Relaxed point defects in GdNbO4 (C2/c)

Each is one defect in a periodic cell, named by the atoms that it adds and removes. Nearby atoms may have rearranged, and its site needn't be the most stable one. Unless it was free, the lattice is the bulk crystal's, which may come from another functional.

One interstitial Ag atom (AgGd10Nb10O40, net moment 1 μB), relaxed in r2SCAN with the lattice free:
61
Lattice="-7.3106 5.5912 -3.8882 -7.3107 -5.5912 -3.8882 -3.2219 -5.5912 7.7678" pbc="T T T"
O -13.793 -0.33 -6.597
O -12.182 -2.303 -5.221
O -11.674 0.388 -5.092
Gd -10.027 -1.438 -4.865
Nb -13.614 -1.185 -4.865
O -15.015 -2.352 -4.504
O -10.327 -3.27 -3.292
O -6.75 2.36 -3.194
O -13.38 -0.403 -3.129
O -6.261 -0.331 -3.132
Nb -11.731 -4.426 -2.924
Gd -8.175 -4.133 -2.904
Nb -8.173 1.195 -2.914
O -10.135 -0.347 -2.769
O -13.128 -3.256 -2.575
O -5.992 -3.231 -2.648
O -9.589 2.335 -2.565
O -8.48 -2.274 -1.434
O -11.504 -5.206 -1.163
O -7.988 0.366 -1.181
Gd -6.177 -1.445 -1.145
Gd -9.853 -7.041 -0.989
Gd -13.423 -1.45 -0.972
Nb -9.905 -1.109 -1.045
Nb -2.716 -1.134 -0.977
O -8.222 -5.301 -0.859
O -15.287 -5.225 -0.781
O -4.609 0.376 -0.807
O -4.111 -2.316 -0.667
O -11.246 -2.306 -0.632
O -6.516 -3.377 0.398
O -13.686 -3.257 0.603
O -13.141 -5.938 0.808
O -2.529 -0.357 0.771
O -9.74 -0.313 0.757
Gd -4.462 -4.124 0.931
Nb -7.982 -4.632 0.963
Nb -15.103 -4.396 0.952
Gd -11.503 -4.124 0.996
Ag -7.982 -1.764 0.963
Gd -7.982 1.485 0.963
O -9.895 -5.995 1.168
O -6.224 -0.313 1.169
O -9.449 -3.377 1.528
O -8.26 -7.943 2.542
O -11.853 -2.316 2.594
O -4.719 -2.306 2.558
O -7.743 -5.301 2.785
Nb -9.661 -6.776 2.903
Nb -6.06 -1.109 2.972
O -11.601 -5.203 3.13
O -4.46 -5.206 3.09
Gd -9.787 -1.445 3.071
O -11.093 -7.894 3.259
O -7.484 -2.274 3.36
O -2.836 -3.257 4.501
Nb -4.234 -4.426 4.85
Gd -7.789 -4.133 4.831
O -6.125 -5.949 5.043
O -5.638 -3.27 5.218
O -4.045 -5.215 6.622
